Relaxed structures from a DFT study of an ordered monolayer of the thiol C11H25NS (R-SH → RS* + ½ H2, R = 11-aminoundecyl) on bare Ru(0001)

They can include metastable forms, forms that only their symmetry keeps from distorting, and reference structures, such as a clean host or a free molecule. Many lattices were held, and may come from another functional. Learned potentials proposed many of the starting structures, and made any amorphous part.

A slab (11 C, 24 H, 1 N, 12 Ru and 1 S atoms), relaxed in rev-vdW-DF2 with the first 6 atoms held:
49
Lattice="-4.0455 -2.3357 0 0 -4.6713 0 0 0 42" pbc="T T F"
Ru -2.697 -3.114 1
Ru 0 -3.114 1
Ru -1.349 -0.779 1
Ru -1.349 -3.893 3.126
Ru -2.697 -1.557 3.126
Ru 0 -1.557 3.126
Ru -1.348 -0.778 5.247
Ru -2.696 -3.116 5.268
Ru -0.002 -3.113 5.267
Ru -2.68 -6.218 7.326
Ru -4.039 -3.896 7.351
Ru -1.348 -3.884 7.352
S -1.376 -5.461 9.097
C -2.137 -5.869 10.743
H -3.14 -5.408 10.705
H -2.258 -2.295 10.729
C -1.322 -5.389 11.932
H -1.199 -4.29 11.884
H -0.302 -1.147 11.886
C -1.992 -5.781 13.253
H -3.015 -5.356 13.283
H -2.124 -2.21 13.28
C -1.224 -5.336 14.497
H -1.089 -4.236 14.476
H -0.203 -1.095 14.477
C -1.923 -5.74 15.795
H -2.945 -5.311 15.81
H -2.061 -2.169 15.808
H -0.156 -1.071 17.048
C -1.178 -5.312 17.059
H -1.041 -4.212 17.052
C -1.892 -5.728 18.345
H -2.037 -2.156 18.345
H -2.911 -5.292 18.355
C -1.152 -5.317 19.617
H -0.991 -4.221 19.612
H -0.14 -1.098 19.616
C -1.885 -5.715 20.899
H -2.887 -5.242 20.907
H -2.069 -2.137 20.893
H -0.921 -4.245 22.163
H -0.136 -1.16 22.178
C -1.125 -0.663 22.169
C -1.869 -5.697 23.449
H -2.846 -5.166 23.465
H -2.097 -2.107 23.454
H -0.797 -4.41 24.646
N -1.032 -0.737 24.624
H -1.553 -0.925 25.484

A slab (11 C, 24 H, 1 N, 12 Ru and 1 S atoms), relaxed in rev-vdW-DF2 with the first 6 atoms held:
49
Lattice="-4.0455 -2.3357 0 0 -4.6713 0 0 0 42" pbc="T T F"
Ru -2.697 -3.114 1
Ru 0 -3.114 1
Ru -1.349 -0.779 1
Ru -1.349 -3.893 3.126
Ru -2.697 -1.557 3.126
Ru 0 -1.557 3.126
Ru -1.343 -0.777 5.249
Ru -4.04 -5.451 5.27
Ru -2.694 -3.11 5.269
Ru -1.347 -3.901 7.339
Ru -2.701 -1.562 7.349
Ru -0.006 -1.553 7.338
S -1.219 -0.706 9.13
H -0.303 -3.815 10.713
H -3.453 -3.029 10.714
C -0.411 -0.24 10.753
H -2.231 -4.94 11.921
H -1.342 -1.801 11.924
C -1.212 -0.702 11.959
C -0.529 -4.974 13.271
H -0.391 -3.875 13.293
H -3.553 -3.069 13.298
C -1.297 -5.414 14.518
H -2.318 -4.982 14.493
H -1.436 -1.842 14.497
C -0.606 -5.012 15.82
H -0.462 -3.912 15.834
H -3.632 -3.111 15.843
C -1.367 -5.438 17.075
H -2.384 -4.998 17.055
H -1.514 -1.866 17.062
C -0.664 -5.034 18.371
H -0.507 -3.937 18.377
H -3.695 -3.146 18.393
C -1.425 -5.442 19.632
H -2.437 -4.99 19.613
H -1.585 -1.868 19.628
C -0.715 -5.039 20.925
H -0.532 -3.946 20.917
H -3.758 -3.176 20.954
C -1.499 -5.413 22.182
H -2.488 -4.917 22.168
H -1.701 -1.832 22.182
C -0.782 -5.037 23.474
H -0.548 -3.956 23.468
H -3.854 -3.237 23.522
N -1.648 -5.302 24.635
H -1.859 -1.633 24.688
H -1.157 -5.068 25.502

A slab (11 C, 24 H, 1 N, 12 Ru and 1 S atoms), relaxed in rev-vdW-DF2 with the first 6 atoms held:
49
Lattice="-4.0455 -2.3357 0 0 -4.6713 0 0 0 42" pbc="T T F"
Ru -2.697 -3.114 1
Ru 0 -3.114 1
Ru -1.349 -0.779 1
Ru -1.349 -3.893 3.126
Ru -2.697 -1.557 3.126
Ru 0 -1.557 3.126
Ru -4.037 -5.449 5.257
Ru -1.342 -5.445 5.257
Ru -2.693 -3.113 5.274
Ru -4.023 -3.88 7.343
Ru -2.666 -1.564 7.348
Ru -1.338 -3.862 7.351
S -1.494 -2.414 9.183
H -2.51 -4.043 10.655
C -2.406 -2.948 10.73
H -3.408 -2.493 10.661
H -0.63 -2.948 11.957
C -1.649 -2.514 11.974
H -1.514 -1.415 11.961
H -2.5 -4.029 13.272
C -2.362 -2.93 13.264
H -3.383 -2.498 13.278
H -0.589 -2.93 14.505
C -1.611 -2.501 14.525
H -1.475 -1.401 14.516
H -2.453 -4.016 15.823
C -2.309 -2.917 15.82
H -3.329 -2.481 15.845
H -0.53 -2.941 17.053
C -1.549 -2.504 17.08
H -1.405 -1.405 17.082
H -2.399 -4.027 18.363
C -2.247 -2.928 18.372
H -3.263 -2.486 18.403
H -0.468 -2.98 19.604
C -1.483 -2.535 19.635
H -1.327 -1.437 19.645
H -2.357 -4.054 20.906
C -2.181 -2.96 20.927
H -3.185 -2.494 20.971
H -0.397 -3.096 22.151
C -1.385 -2.599 22.18
H -1.181 -1.509 22.186
H -2.331 -4.062 23.462
C -2.087 -2.984 23.477
H -3.054 -2.438 23.544
N -1.202 -2.739 24.627
H -0.991 -1.737 24.695
H -1.678 -2.989 25.498

A slab (22 C, 48 H, 2 N, 28 Ru and 2 S atoms), relaxed in rev-vdW-DF2 with the first 14 atoms held:
102
Lattice="-9.4395 2.3357 0 0 -4.6713 0 0 0 42" pbc="T T F"
Ru -5.394 -3.114 1
Ru -2.697 -3.114 1
Ru 0 -3.114 1
Ru -6.742 -0.779 1
Ru -4.045 -0.779 1
Ru -1.349 -0.779 1
Ru -8.091 1.557 1
Ru -1.349 -3.893 3.126
Ru -8.091 -1.557 3.126
Ru -5.394 -1.557 3.126
Ru -2.697 -1.557 3.126
Ru 0 -1.557 3.126
Ru -6.742 0.779 3.126
Ru -4.045 0.779 3.126
Ru -1.351 -0.785 5.246
Ru -8.081 1.567 5.248
Ru -5.394 -3.116 5.265
Ru -2.698 -3.111 5.293
Ru -9.426 -0.78 5.273
Ru -6.733 -0.78 5.268
Ru -4.043 -0.791 5.276
Ru -8.074 -1.566 7.327
Ru -9.422 0.771 7.325
Ru -4.059 0.808 7.316
Ru -1.332 -3.89 7.358
Ru -2.711 -1.583 7.382
Ru -5.383 -1.542 7.388
Ru -6.753 0.769 7.363
S -1.306 -0.866 9.096
S -6.188 -0.425 9.319
H -4.08 0.847 9.627
C -4.902 0.499 10.298
H -0.346 -2.594 10.421
H -8.245 1.813 10.524
H -5.414 -3.265 10.664
C -0.679 -1.582 10.702
H -3.832 -1.229 11.006
C -8.996 1.582 11.304
H -1.55 -1.657 11.372
C -4.336 -0.341 11.432
H -2.512 -3.872 11.653
H -9.397 -2.124 11.664
H -5.166 -0.716 12.061
H -7.799 -0.053 12.054
C -3.359 0.471 12.289
C -8.329 0.829 12.462
H -3.861 -3.274 12.63
H -6.576 -2.574 12.6
H -9.108 0.435 13.145
H -2.319 -1.212 13.185
C -7.358 1.689 13.272
C -2.821 -0.28 13.507
H -1.051 -3.722 13.685
H -7.898 -2.105 13.678
H -6.126 0.069 14.015
H -3.67 -0.603 14.142
C -1.849 -4.119 14.344
C -6.702 0.922 14.421
H -2.377 -3.233 14.748
H -4.993 -2.444 14.667
H -0.638 -1.084 15.078
H -7.495 0.476 15.055
C -5.791 -2.888 15.295
C -1.205 -0.227 15.49
H -6.371 -2.034 15.698
H -8.947 -1.24 15.721
H -4.56 0.169 16.05
H -1.999 -0.669 16.125
C -0.28 -4.048 16.361
C -5.153 1.013 16.451
H -3.485 -2.309 16.715
H -0.857 -3.212 16.803
H -8.426 1.358 17.032
H -5.951 0.554 17.068
C -4.262 -2.792 17.34
C -9.036 2.168 17.476
H -4.861 -1.966 17.772
H -7.384 -1.14 17.773
H -2.991 0.269 18.026
H -0.365 -0.677 18.09
C -8.159 -1.642 18.386
C -3.58 -3.573 18.464
H -1.911 -2.209 18.685
H -8.769 -0.833 18.832
H -4.352 0.616 19.096
H -6.866 1.427 19.061
C -2.662 -2.707 19.326
C -7.491 -2.443 19.504
H -3.25 -1.896 19.8
H -5.881 -1.033 19.786
H -1.343 -4.308 19.933
H -8.256 1.714 20.113
C -1.919 -3.493 20.403
C -6.624 -1.577 20.413
H -7.247 -0.803 20.893
H -2.664 -3.982 21.074
H -5.328 -3.041 21.078
N -0.968 -2.626 21.111
N -6.01 -2.387 21.474
H -1.463 -1.922 21.666
H -0.389 -3.165 21.759
H -5.508 -1.797 22.142

A slab (22 C, 48 H, 2 N, 28 Ru and 2 S atoms), relaxed in rev-vdW-DF2 with the first 14 atoms held:
102
Lattice="-9.4395 2.3357 0 0 -4.6713 0 0 0 42" pbc="T T F"
Ru -5.394 -3.114 1
Ru -2.697 -3.114 1
Ru 0 -3.114 1
Ru -6.742 -0.779 1
Ru -4.045 -0.779 1
Ru -1.349 -0.779 1
Ru -8.091 1.557 1
Ru -1.349 -3.893 3.126
Ru -8.091 -1.557 3.126
Ru -5.394 -1.557 3.126
Ru -2.697 -1.557 3.126
Ru 0 -1.557 3.126
Ru -6.742 0.779 3.126
Ru -4.045 0.779 3.126
Ru -5.387 -3.117 5.268
Ru -2.691 -3.124 5.258
Ru -9.437 -0.762 5.254
Ru -6.743 -0.791 5.261
Ru -4.056 -0.788 5.271
Ru -1.345 -0.778 5.272
Ru -8.095 1.561 5.271
Ru -5.38 -1.542 7.323
Ru -9.434 0.744 7.33
Ru -4.058 0.789 7.321
Ru -1.358 -3.902 7.362
Ru -8.095 -1.59 7.375
Ru -2.72 -1.537 7.374
Ru -6.739 0.793 7.364
S -7.2 -2.635 9.316
S -2.147 -0.313 9.294
H -4.167 -3.505 9.54
H -9.177 0.626 9.724
C -3.471 0.613 10.217
C -8.378 1.051 10.37
H -4.945 -0.924 10.552
H -7.785 0.196 10.738
H -2.909 -3.279 10.765
H -0.114 -4.295 11.065
C -4.252 -0.299 11.149
C -8.978 1.872 11.496
H -1.182 -1.844 11.73
H -3.559 -0.994 11.66
H -5.68 1.242 11.683
H -8.171 -2.355 12.109
C -5.027 0.509 12.194
C -0.449 -1.324 12.378
H -6.614 -0.916 12.537
H -4.309 -3.564 12.791
H -9.289 0.218 12.863
H -1.816 0.255 12.95
C -5.859 -0.364 13.131
C -1.196 -0.521 13.442
H -5.212 -1.139 13.587
H -2.808 -1.941 13.718
H -7.186 1.219 13.779
H -0.467 0.029 14.069
C -6.555 0.432 14.234
C -2.076 -1.389 14.341
H -8.161 -0.979 14.556
H -1.452 -2.164 14.826
H -5.793 0.968 14.833
H -3.452 0.178 14.931
C -7.41 -0.431 15.16
C -2.82 -0.593 15.413
H -6.778 -1.208 15.63
H -4.428 -2.009 15.721
H -8.754 1.153 15.771
H -2.085 -0.036 16.027
C -8.126 0.372 16.245
C -3.681 -1.461 16.33
H -0.297 -3.374 16.546
H -3.049 -2.241 16.797
H -7.377 0.916 16.853
H -5.037 0.108 16.953
C -8.993 -0.491 17.16
C -4.399 -0.667 17.42
H -8.367 -1.268 17.637
H -6.01 -2.073 17.754
H -0.905 -1.244 17.757
H -3.654 -0.112 18.023
C -0.288 -2.029 18.237
C -5.247 -1.534 18.351
H -1.916 -3.435 18.49
H -4.614 -2.316 18.813
H -8.987 0.847 18.861
H -6.56 0.067 18.989
C -1.18 -2.901 19.119
C -5.934 -0.722 19.45
H -0.567 -3.685 19.608
H -7.534 -2.14 19.741
H -2.539 -1.324 19.702
H -5.177 -0.192 20.058
C -1.941 -2.117 20.183
C -6.804 -1.576 20.366
H -1.209 -1.598 20.845
N -2.868 -2.997 20.907
H -6.183 -2.336 20.872
H -8.118 -0.109 20.983
N -7.438 -0.749 21.402
H -2.353 -3.69 21.457
H -3.446 -2.465 21.563
H -7.946 -1.329 22.075

A slab (22 C, 48 H, 2 N, 28 Ru and 2 S atoms), relaxed in rev-vdW-DF2 with the first 14 atoms held:
102
Lattice="-9.4395 2.3357 0 0 -4.6713 0 0 0 42" pbc="T T F"
Ru -5.394 -3.114 1
Ru -2.697 -3.114 1
Ru 0 -3.114 1
Ru -6.742 -0.779 1
Ru -4.045 -0.779 1
Ru -1.349 -0.779 1
Ru -8.091 1.557 1
Ru -1.349 -3.893 3.126
Ru -8.091 -1.557 3.126
Ru -5.394 -1.557 3.126
Ru -2.697 -1.557 3.126
Ru 0 -1.557 3.126
Ru -6.742 0.779 3.126
Ru -4.045 0.779 3.126
Ru -8.092 1.547 5.25
Ru -5.393 -3.122 5.259
Ru -2.701 -3.112 5.269
Ru -0.004 -3.113 5.29
Ru -6.738 -0.784 5.283
Ru -4.045 -0.782 5.259
Ru -1.352 -0.778 5.258
Ru -1.369 -3.897 7.326
Ru -5.391 -1.521 7.315
Ru -8.093 -1.559 7.351
Ru -2.699 -1.575 7.364
Ru -0.01 -1.573 7.363
Ru -6.726 0.756 7.356
Ru -4.057 0.799 7.371
S -8.053 1.35 9.148
S -3.587 -2.593 9.316
H -1.751 -4.191 9.602
C -2.172 -3.371 10.234
H -1.403 -2.591 10.341
H -8.617 -0.581 10.43
H -6.104 -0.61 10.443
C -8.039 0.317 10.705
C -6.666 -0.071 11.229
H -3.465 0.061 11.445
H -6.077 0.828 11.486
H -8.604 0.899 11.45
C -2.599 -3.936 11.58
H -1.23 -0.918 11.606
H -0.522 -4.073 12.174
H -2.93 -3.108 12.236
H -7.427 -1.868 12.155
C -1.438 -0.023 12.222
H -4.926 -1.932 12.471
C -6.865 -0.964 12.464
C -5.587 -1.397 13.181
H -7.516 -0.44 13.191
H -5.027 -0.502 13.513
H -0.419 -2.208 13.6
H -2.613 -1.022 13.744
C -1.67 -0.449 13.668
H -6.432 1.478 14.042
H -9.005 1.6 14.084
C -0.517 -1.29 14.212
H -1.803 -4.221 14.301
C -5.895 -2.288 14.388
H -3.956 -3.241 14.535
H -6.602 -1.758 15.056
C -4.668 -2.709 15.196
H -4.136 -1.805 15.552
H -8.898 -1.127 15.574
C -0.681 -1.68 15.678
H -1.641 -2.215 15.809
H -5.539 0.169 16.044
H -8.022 0.319 16.097
C -8.984 -0.22 16.205
H -0.755 -0.765 16.297
C -5.005 1.073 16.396
H -3.07 0.119 16.533
H -5.715 -3.065 17.058
C -3.774 0.654 17.2
H -3.235 -3.113 17.544
H -7.964 -2.411 17.592
C -9.192 -0.629 17.66
H -0.719 -3.494 17.754
H -4.658 -1.119 18.075
C -8.086 -1.514 18.231
H -7.119 -0.976 18.191
H -9.292 0.276 18.289
C -4.087 -0.231 18.408
H -2.192 -1.275 18.463
C -2.826 -0.683 19.148
H -4.755 0.319 19.101
H -2.236 0.206 19.445
C -8.393 -1.945 19.664
H -7.156 0.952 19.668
H -9.35 2.175 19.677
H -3.828 -2.331 20.124
C -7.322 -2.823 20.294
H -6.358 -2.268 20.317
H -8.553 -1.048 20.294
C -3.116 -1.527 20.386
N -1.89 -2.166 20.883
H -1.156 -1.48 21.089
H -3.627 -0.886 21.141
N -7.769 1.393 21.621
H -2.067 -2.675 21.753
H -7.039 0.847 22.086
H -7.957 -2.468 22.219

A slab (11 C, 24 H, 1 N, 16 Ru and 1 S atoms), relaxed in rev-vdW-DF2 with the first 8 atoms held:
53
Lattice="-5.394 0 0 0 -4.6713 0 0 0 42" pbc="T T F"
Ru -2.697 -3.114 1
Ru 0 -3.114 1
Ru -4.045 -0.779 1
Ru -1.349 -0.779 1
Ru -4.045 -3.893 3.126
Ru -1.349 -3.893 3.126
Ru -2.697 -1.557 3.126
Ru 0 -1.557 3.126
Ru -1.348 -0.78 5.24
Ru -5.391 -3.112 5.265
Ru -2.698 -3.11 5.266
Ru -4.045 -0.783 5.281
Ru -4.046 -3.864 7.317
Ru -1.349 -3.899 7.331
Ru -5.367 -1.584 7.372
Ru -2.724 -1.585 7.371
S -1.339 -0.754 9.057
H -4.97 -3.57 10.379
C -1.233 -0.205 10.824
H -2.029 -4.12 10.921
H -4.501 -0.441 11.124
C -5.257 -4.305 11.158
H -1.487 -1.08 11.447
H -3.469 -2.475 12.179
C -5.266 -3.628 12.533
H -0.587 -2.783 12.512
C -3.896 -3.116 12.977
H -3.202 -3.972 13.088
H -0.262 -4.33 13.296
H -2.088 -1.271 13.987
H -4.612 -1.452 14.159
C -3.95 -2.33 14.287
C -2.581 -1.866 14.782
H -1.931 -2.748 14.947
H -4.429 -2.955 15.068
H -0.781 -4.655 15.745
H -3.291 -0.15 15.893
C -2.646 -1.034 16.063
C -1.272 -0.573 16.546
H -0.623 -1.454 16.71
H -3.138 -1.618 16.865
H -4.874 -3.316 17.464
H -1.977 -3.529 17.666
C -1.319 -4.405 17.824
C -5.328 -3.931 18.265
H -4.662 -0.134 18.405
H -1.791 -0.333 18.629
H -0.657 -2.263 19.436
C -5.349 -3.109 19.548
N -4.013 -2.554 19.825
H -3.322 -3.309 19.864
H -0.349 -3.745 20.373
H -3.994 -2.088 20.736

A slab (11 C, 24 H, 1 N, 16 Ru and 1 S atoms), relaxed in rev-vdW-DF2 with the first 8 atoms held:
53
Lattice="2.697 4.6713 0 -2.697 4.6713 0 0 0 42" pbc="T T F"
Ru 0 1.557 1
Ru -1.348 3.893 1
Ru 1.348 3.893 1
Ru 0 6.228 1
Ru 0 3.114 3.126
Ru -1.349 5.45 3.126
Ru 1.348 5.45 3.126
Ru 0 7.786 3.126
Ru -0.01 1.563 5.259
Ru -1.346 3.896 5.287
Ru 1.346 3.894 5.254
Ru -0.003 6.227 5.286
Ru -0.007 7.79 7.306
Ru 0.002 3.129 7.362
Ru -1.332 5.439 7.355
Ru 1.333 5.442 7.363
S -0.136 1.633 9.138
H 0.028 5.476 10.369
H -1.523 3.069 10.459
C -1.009 2.127 10.716
C 0.716 5.734 11.196
H 1.266 4.806 11.449
H -0.215 2.342 11.45
H -1.779 4.915 12.128
H -0.618 7.157 12.124
C -0.08 6.23 12.408
C -1.085 5.208 12.941
H -0.551 4.281 13.23
H 0.611 6.521 13.222
H 0.281 1.983 13.849
H 1.807 4.414 13.905
C -1.879 5.728 14.139
C 2.514 4.719 14.702
H -1.177 6.032 14.94
H 0.354 8.467 14.995
H 1.192 6.174 15.608
H 0.024 3.941 15.683
C 1.732 5.252 15.902
C 0.738 4.243 16.475
H -0.255 0.89 16.693
H 1.277 3.321 16.77
H -1.795 3.529 17.415
H -0.537 5.72 17.423
C -0.034 4.769 17.685
C -1.062 3.769 18.207
H -0.546 2.821 18.456
H 0.689 5.002 18.489
H -2.279 5.242 19.219
C -1.815 4.262 19.438
N -0.191 7.992 19.797
H 0.186 7.044 19.89
H -1.082 4.435 20.257
H -0.607 8.235 20.7

A slab (11 C, 24 H, 1 N, 16 Ru and 1 S atoms), relaxed in rev-vdW-DF2 with the first 8 atoms held:
53
Lattice="-5.394 0 0 0 -4.6713 0 0 0 42" pbc="T T F"
Ru -2.697 -3.114 1
Ru 0 -3.114 1
Ru -4.045 -0.779 1
Ru -1.349 -0.779 1
Ru -4.045 -3.893 3.126
Ru -1.349 -3.893 3.126
Ru -2.697 -1.557 3.126
Ru 0 -1.557 3.126
Ru -2.698 -3.126 5.244
Ru -0.001 -3.122 5.251
Ru -4.051 -0.785 5.279
Ru -1.343 -0.784 5.28
Ru -2.697 -1.556 7.346
Ru -0.001 -1.54 7.321
Ru -4.075 -3.916 7.357
Ru -1.32 -3.914 7.361
S -2.703 -3.263 9.11
H -4.631 -0.462 10.286
H -2.117 -0.421 10.528
C -2.743 -4.206 10.721
C -4.154 -4.594 11.129
H -4.764 -3.687 11.301
H -2.244 -3.565 11.468
H -0.632 -1.794 12.008
H -3.514 -1.7 12.18
C -4.137 -0.807 12.38
C -0.132 -1.252 12.836
H -0.76 -0.363 13.039
H -3.636 -0.271 13.211
H -2.002 -3.11 13.788
H -4.871 -3.038 13.87
C -0.087 -2.138 14.081
C -1.463 -2.564 14.589
H -2.074 -1.665 14.8
H -4.946 -1.6 14.889
H -3.317 -4.399 15.554
H -0.79 -4.342 15.624
C -1.398 -3.442 15.838
C -2.771 -3.865 16.358
H -3.375 -2.964 16.578
H -0.852 -2.899 16.636
H -4.647 -0.998 17.288
H -2.11 -0.987 17.367
C -2.709 -0.085 17.599
C -4.088 -0.505 18.109
H -4.676 -4.283 18.39
H -2.16 -4.233 18.406
H -3.427 -2.344 19.036
H -0.531 -2.233 19.032
C -4.033 -1.459 19.307
N -5.33 -1.925 19.807
H -3.507 -0.972 20.147
H -0.434 -1.161 20.271
